Relaxed structures: CsBiO3

A uniaxial stress strained CsBiO3 along [001]. Positive strain is tensile. Indices refer to the conventional cell of the ordered crystal (Pm-3m). The atoms and the rest of the lattice relaxed, so that the only stress is the imposed one.

CsBiO3 (Pm-3m), -0.8% uniaxial strain along [001], relaxed in PBEsol (Quantum ESPRESSO):
{"group": "P4/mmm", "cell": {"a": 4.347, "c": 4.307}, "sites": [["Bi", "1d", 0.5, 0.5, 0.5], ["Cs", "1a", 0, 0, 0], ["O", "1c", 0.5, 0.5, 0], ["O", "2e", 0, 0.5, 0.5]]}

CsBiO3 (Pm-3m), -1.6% uniaxial strain along [001], relaxed in PBEsol (Quantum ESPRESSO):
{"group": "P4/mmm", "cell": {"a": 4.352, "c": 4.272}, "sites": [["Bi", "1d", 0.5, 0.5, 0.5], ["Cs", "1a", 0, 0, 0], ["O", "1c", 0.5, 0.5, 0], ["O", "2e", 0, 0.5, 0.5]]}

CsBiO3 (Pm-3m), -2.4% uniaxial strain along [001], relaxed in PBEsol (Quantum ESPRESSO):
{"group": "P4/mmm", "cell": {"a": 4.357, "c": 4.237}, "sites": [["Bi", "1d", 0.5, 0.5, 0.5], ["Cs", "1a", 0, 0, 0], ["O", "1c", 0.5, 0.5, 0], ["O", "2e", 0, 0.5, 0.5]]}

CsBiO3 (Pm-3m), -2.4% uniaxial strain along [001], other dimensions held, relaxed in PBEsol (Quantum ESPRESSO):
{"group": "P4/mmm", "cell": {"a": 4.341, "c": 4.237}, "sites": [["Bi", "1d", 0.5, 0.5, 0.5], ["Cs", "1a", 0, 0, 0], ["O", "1c", 0.5, 0.5, 0], ["O", "2e", 0, 0.5, 0.5]]}
